Relaxed crystal structures

BiCuSe2 (Pnma), relaxed in HSE06+D3:
{"group": "Pnma", "cell": {"a": 6.357, "b": 4.04, "c": 14.733}, "sites": [["Bi", "4c", 0.2246, 0.25, 0.055], ["Cu", "4c", 0.2534, 0.25, 0.8279], ["Se", "4c", 0.1305, 0.25, 0.4025], ["Se", "4c", 0.3785, 0.25, 0.6747]]}

BiCuTe2 (Pnma), relaxed in HSE06+D3:
{"group": "Pnma", "cell": {"a": 6.803, "b": 4.3, "c": 15.46}, "sites": [["Bi", "4c", 0.2185, 0.25, 0.047], ["Cu", "4c", 0.2666, 0.25, 0.8248], ["Te", "4c", 0.1205, 0.25, 0.3991], ["Te", "4c", 0.3935, 0.25, 0.6699]]}

CuSbTe2 (Pnma), relaxed in HSE06+D3:
{"group": "Pnma", "cell": {"a": 6.647, "b": 4.193, "c": 15.527}, "sites": [["Sb", "4c", 0.2135, 0.25, 0.051], ["Cu", "4c", 0.268, 0.25, 0.8265], ["Te", "4c", 0.1182, 0.25, 0.4049], ["Te", "4c", 0.3871, 0.25, 0.6709]]}

CuAsTe2 (Pnma), relaxed in HSE06+D3:
{"group": "Pnma", "cell": {"a": 6.496, "b": 4.06, "c": 15.227}, "sites": [["As", "4c", 0.2346, 0.25, 0.0572], ["Cu", "4c", 0.2575, 0.25, 0.8252], ["Te", "4c", 0.1274, 0.25, 0.4107], ["Te", "4c", 0.3691, 0.25, 0.6663]]}

CuSbTeSe (Pnma), relaxed in HSE06+D3:
{"group": "Pnma", "cell": {"a": 6.475, "b": 4.036, "c": 15.211}, "sites": [["Sb", "4c", 0.2218, 0.25, 0.0514], ["Cu", "4c", 0.2844, 0.25, 0.8371], ["Se", "4c", 0.107, 0.25, 0.4077], ["Te", "4c", 0.3936, 0.25, 0.6747]]}

CuSbTeSe (Pnma), relaxed in HSE06+D3:
{"group": "Pnma", "cell": {"a": 6.428, "b": 4.087, "c": 14.969}, "sites": [["Sb", "4c", 0.212, 0.25, 0.0551], ["Cu", "4c", 0.2377, 0.25, 0.8168], ["Te", "4c", 0.1329, 0.25, 0.4029], ["Se", "4c", 0.3694, 0.25, 0.6693]]}

CuAsTeSe (Pnma), relaxed in HSE06+D3:
{"group": "Pnma", "cell": {"a": 6.365, "b": 3.901, "c": 14.856}, "sites": [["As", "4c", 0.2405, 0.25, 0.0557], ["Cu", "4c", 0.278, 0.25, 0.8341], ["Se", "4c", 0.1064, 0.25, 0.4099], ["Te", "4c", 0.3815, 0.25, 0.6681]]}
